Relaxed structures from a DFT study of atomic H adsorbed on Si-terminated HfSi(210) (axes b < c < a)

They can include metastable forms and reference structures, such as a clean host or a free molecule. Learned potentials proposed many of the starting structures, and made any amorphous part.

A slab (HHf24Si24), relaxed in rev-vdW-DF2 with the first 20 atoms held:
49
Lattice="11.48 0 0 -4.7718 9.3161 0 0 0 20" pbc="T T F"
Si 0.788 1.233 6
Si 4.815 4.577 6
Si -1.598 5.891 6
Si 2.429 9.235 6
Hf 9.566 1.217 6.156
Hf 3.223 2.393 6.156
Hf 7.18 5.875 6.156
Hf 0.837 7.051 6.156
Hf 6.514 2.595 6.669
Hf 0.172 3.771 6.669
Hf 4.129 7.253 6.669
Hf -2.214 8.428 6.669
Si 4.923 0.411 6.825
Si 8.95 3.754 6.825
Si 2.537 5.069 6.825
Si 6.564 8.412 6.825
Si 2.329 3.303 8.543
Si 7.395 4.618 8.543
Si -0.057 7.961 8.543
Si 5.009 9.276 8.543
Hf 0.729 1.114 8.756
Hf 4.684 4.613 8.755
Hf -1.659 5.768 8.773
Hf 2.298 9.267 8.753
Hf 4.039 1.345 9.244
Hf 9.184 2.486 9.243
Hf 1.642 5.994 9.245
Hf 6.793 7.147 9.251
Si -2.313 8.438 9.338
Si 6.461 2.525 9.351
Si 0.078 3.764 9.359
Si 4.065 7.183 9.354
Hf 2.25 3.34 11.186
Hf 7.401 4.518 11.221
Hf -0.144 7.999 11.178
Hf 4.986 9.178 11.184
Si -2.543 6.827 11.256
Si -0.141 2.09 11.351
Si 4.958 3.325 11.353
Si 2.565 7.975 11.35
Hf 1.585 0.101 11.628
Hf 6.739 1.24 11.618
Hf -0.837 4.75 11.635
Hf 4.356 5.902 11.623
Si 9.052 2.468 12.038
Si 3.991 1.196 12.059
Si 1.593 5.844 12.062
Si 6.645 7.226 12.068
H -2.628 5.236 12.413

A slab (HHf24Si24), relaxed in rev-vdW-DF2 with the first 20 atoms held:
49
Lattice="11.48 0 0 -4.7718 9.3161 0 0 0 20" pbc="T T F"
Si 0.788 1.233 6
Si 4.815 4.577 6
Si -1.598 5.891 6
Si 2.429 9.235 6
Hf 9.566 1.217 6.156
Hf 3.223 2.393 6.156
Hf 7.18 5.875 6.156
Hf 0.837 7.051 6.156
Hf 6.514 2.595 6.669
Hf 0.172 3.771 6.669
Hf 4.129 7.253 6.669
Hf -2.214 8.428 6.669
Si 4.923 0.411 6.825
Si 8.95 3.754 6.825
Si 2.537 5.069 6.825
Si 6.564 8.412 6.825
Si 2.329 3.303 8.543
Si 7.395 4.618 8.543
Si -0.057 7.961 8.543
Si 5.009 9.276 8.543
Hf 2.3 9.285 8.74
Hf 0.734 1.103 8.769
Hf 4.682 4.618 8.759
Hf -1.646 5.759 8.753
Hf 4.027 1.336 9.243
Hf 9.174 2.491 9.242
Hf 1.639 5.993 9.231
Si 0.078 3.751 9.349
Hf 6.795 7.144 9.276
Si 4.062 7.184 9.348
Si -2.307 8.41 9.346
Si 6.445 2.535 9.355
Hf 2.228 3.334 11.182
Hf 7.361 4.537 11.2
Hf -0.154 8.003 11.177
Hf 4.974 9.154 11.231
Si -2.486 6.715 11.318
Si 2.509 7.984 11.27
Si -0.153 2.06 11.357
Si 4.938 3.323 11.357
Hf 1.589 0.063 11.635
Hf 6.733 1.246 11.618
Hf -0.775 4.726 11.635
Hf 4.371 5.934 11.618
Si 3.988 1.192 12.063
Si 9.032 2.541 12.055
Si 1.612 5.857 12.06
Si 6.758 7.165 12.094
H 4.844 7.636 12.541

A slab (HHf24Si24), relaxed in rev-vdW-DF2 with the first 20 atoms held:
49
Lattice="11.48 0 0 -4.7718 9.3161 0 0 0 20" pbc="T T F"
Si 0.788 1.233 6
Si 4.815 4.577 6
Si -1.598 5.891 6
Si 2.429 9.235 6
Hf 9.566 1.217 6.156
Hf 3.223 2.393 6.156
Hf 7.18 5.875 6.156
Hf 0.837 7.051 6.156
Hf 6.514 2.595 6.669
Hf 0.172 3.771 6.669
Hf 4.129 7.253 6.669
Hf -2.214 8.428 6.669
Si 4.923 0.411 6.825
Si 8.95 3.754 6.825
Si 2.537 5.069 6.825
Si 6.564 8.412 6.825
Si 2.329 3.303 8.543
Si 7.395 4.618 8.543
Si -0.057 7.961 8.543
Si 5.009 9.276 8.543
Hf 0.741 1.096 8.773
Hf 4.683 4.605 8.759
Hf -1.641 5.746 8.767
Hf 2.298 9.265 8.757
Hf 1.639 5.99 9.243
Hf 6.786 7.138 9.246
Hf 4.031 1.32 9.26
Hf 9.175 2.479 9.252
Si -2.3 8.36 9.345
Si 6.449 2.52 9.356
Si 0.085 3.732 9.364
Si 4.061 7.18 9.356
H 2.108 1.456 10.264
Hf 2.221 3.32 11.191
Hf 7.353 4.521 11.189
Hf -0.155 7.977 11.184
Hf 4.978 9.177 11.192
Si -0.194 2.082 11.423
Si 4.933 3.303 11.36
Si -2.55 6.718 11.364
Si 2.558 7.968 11.353
Hf 1.606 0.075 11.629
Hf 6.733 1.228 11.624
Hf -0.802 4.736 11.642
Hf 4.342 5.885 11.624
Si 4.018 1.157 12.119
Si 9.013 2.54 12.083
Si 1.596 5.841 12.061
Si 6.635 7.187 12.058

A slab (HHf24Si24), relaxed in rev-vdW-DF2 with the first 20 atoms held:
49
Lattice="11.48 0 0 -4.7718 9.3161 0 0 0 20" pbc="T T F"
Si 0.788 1.233 6
Si 4.815 4.577 6
Si -1.598 5.891 6
Si 2.429 9.235 6
Hf 9.566 1.217 6.156
Hf 3.223 2.393 6.156
Hf 7.18 5.875 6.156
Hf 0.837 7.051 6.156
Hf 6.514 2.595 6.669
Hf 0.172 3.771 6.669
Hf 4.129 7.253 6.669
Hf -2.214 8.428 6.669
Si 4.923 0.411 6.825
Si 8.95 3.754 6.825
Si 2.537 5.069 6.825
Si 6.564 8.412 6.825
Si 2.329 3.303 8.543
Si 7.395 4.618 8.543
Si -0.057 7.961 8.543
Si 5.009 9.276 8.543
Hf 2.3 9.273 8.746
Hf 0.74 1.101 8.763
Hf 4.687 4.61 8.751
Hf -1.642 5.761 8.768
Hf 4.025 1.336 9.234
Hf 6.799 7.143 9.248
Hf 9.176 2.482 9.253
Hf 1.654 5.989 9.259
Si 6.45 2.526 9.353
Si 0.081 3.747 9.361
Si 4.071 7.177 9.35
Si -2.302 8.405 9.351
Hf 2.231 3.274 11.17
Hf 7.361 4.516 11.193
Hf -0.154 7.973 11.185
Hf 4.977 9.171 11.183
Si 4.936 3.32 11.348
Si 2.549 8.002 11.259
Si -0.163 2.048 11.36
Si -2.543 6.713 11.371
Hf 1.583 0.062 11.629
Hf 6.728 1.236 11.623
Hf 4.314 5.895 11.645
Hf -0.815 4.706 11.65
Si 3.983 1.169 12.045
Si 9.021 2.527 12.064
Si 1.555 5.831 12.058
Si 6.634 7.175 12.066
H 2.814 5.911 13.096

A slab (HHf24Si24), relaxed in rev-vdW-DF2 with the first 20 atoms held:
49
Lattice="11.48 0 0 -4.7718 9.3161 0 0 0 20" pbc="T T F"
Si 0.788 1.233 6
Si 4.815 4.577 6
Si -1.598 5.891 6
Si 2.429 9.235 6
Hf 9.566 1.217 6.156
Hf 3.223 2.393 6.156
Hf 7.18 5.875 6.156
Hf 0.837 7.051 6.156
Hf 6.514 2.595 6.669
Hf 0.172 3.771 6.669
Hf 4.129 7.253 6.669
Hf -2.214 8.428 6.669
Si 4.923 0.411 6.825
Si 8.95 3.754 6.825
Si 2.537 5.069 6.825
Si 6.564 8.412 6.825
Si 2.329 3.303 8.543
Si 7.395 4.618 8.543
Si -0.057 7.961 8.543
Si 5.009 9.276 8.543
Hf 0.722 1.115 8.775
Hf 4.688 4.61 8.757
Hf -1.653 5.777 8.758
Hf 2.302 9.28 8.757
Hf 4.029 1.337 9.241
Hf 1.641 5.987 9.223
Hf 6.793 7.141 9.243
Hf 9.177 2.489 9.256
Si 0.072 3.764 9.348
Si 4.064 7.184 9.341
Si -2.317 8.424 9.35
Si 6.456 2.527 9.38
Hf 2.239 3.333 11.186
Hf 7.342 4.565 11.182
Si 2.53 7.915 11.249
Hf -0.154 8 11.177
Hf 4.927 9.205 11.226
Si -0.157 2.091 11.399
Si 4.948 3.327 11.369
Si -2.546 6.752 11.357
Hf 1.597 0.1 11.632
Hf -0.776 4.786 11.615
Hf 4.357 5.909 11.62
Hf 6.804 1.225 11.664
Si 9.056 2.701 12.012
Si 4.007 1.195 12.058
Si 1.619 5.846 12.06
Si 6.634 7.239 12.056
H 8.328 0.368 12.594
